Trigonal Zn3TlInSe6 from first principles

This crystal was modelled from Zn3In2Se6 (R3; itself a constructed crystal) by replacing 50% of the In by Tl in an ordered pattern.

Structure relaxed by PBEsol in the program GPAW. Also run on that structure: the hybrid HSE06 (VASP). Relaxed separately: the machine-learned potential PET-OMat-S+D3(BJ) and r2SCAN (GPAW).

Computing times, on virtual CPUs of a shared Intel Xeon server
Method | k-points | One run
PBEsol (GPAW) | 4×4×4 | 3 min on 2 CPUs
r2SCAN (GPAW) | 4×4×4 | 6.3 min on 8 CPUs
HSE06 (VASP) | 2×2×2 | not given
DD-r2SCANH (VASP) | 2×2×2 | not given
PET-OMat-S+D3(BJ) | n/a | under 1 s on 1 CPU
One run is the wall time to compute the 11-atom cell from scratch, at fixed geometry with those k-points, plus any analysis of its bands, orbitals and charges, which differs between methods. One run of DD-r2SCANH (VASP) leaves out the run for its permittivity.

Spin-orbit coupling is left out of the properties listed below, though the crystal holds Tl.

The crystal is trigonal, R3 (No. 146, hexagonal axes), with a = 6.940 Å, c = 19.881 Å. Its sites are Zn 9b (0.3147, 0.0001, 0.0005); Se 3a (0, 0, 0.2984), 3a (0, 0, 0.6265), 3a (0, 0, 0.9513), 9b (0.3846, 0.0457, 0.1225); Tl 3a (0, 0, 0.1628); In 3a (0, 0, 0.4948). Tl has 4 Se at 2.65 to 2.70 Å; Zn has 4 Se at 2.39 to 2.51 Å; In has 4 Se at 2.59 to 2.62 Å.

Property | Method and value
Band gap (eV) | PBEsol gives 0.41, HSE06 gives 1.31, r2SCAN gives 0.89
Formation energy (eV/atom) | PBEsol gives −0.502, PET-OMat-S+D3(BJ) gives −0.497
Volume per atom (Å³) | PBEsol gives 25.13, PET-OMat-S+D3(BJ) gives 25.52, r2SCAN gives 25.86
Bulk modulus (GPa) | PBEsol gives 42, PET-OMat-S+D3(BJ) gives 41
Harmonic-mean electron mass (m_e) | PBEsol gives 0.057
Harmonic-mean hole mass (m_e) | PBEsol gives 0.15
Shear modulus (GPa) | PBEsol gives 21, PET-OMat-S+D3(BJ) gives 20
Debye temperature from elasticity (K) | PBEsol gives 211, PET-OMat-S+D3(BJ) gives 210

In PBEsol the gap is direct; the valence edge is mainly Se p; the conduction edge is mainly Se p, Se s and Tl s.

At 0 K, PBEsol finds no imaginary vibration at the zone centre.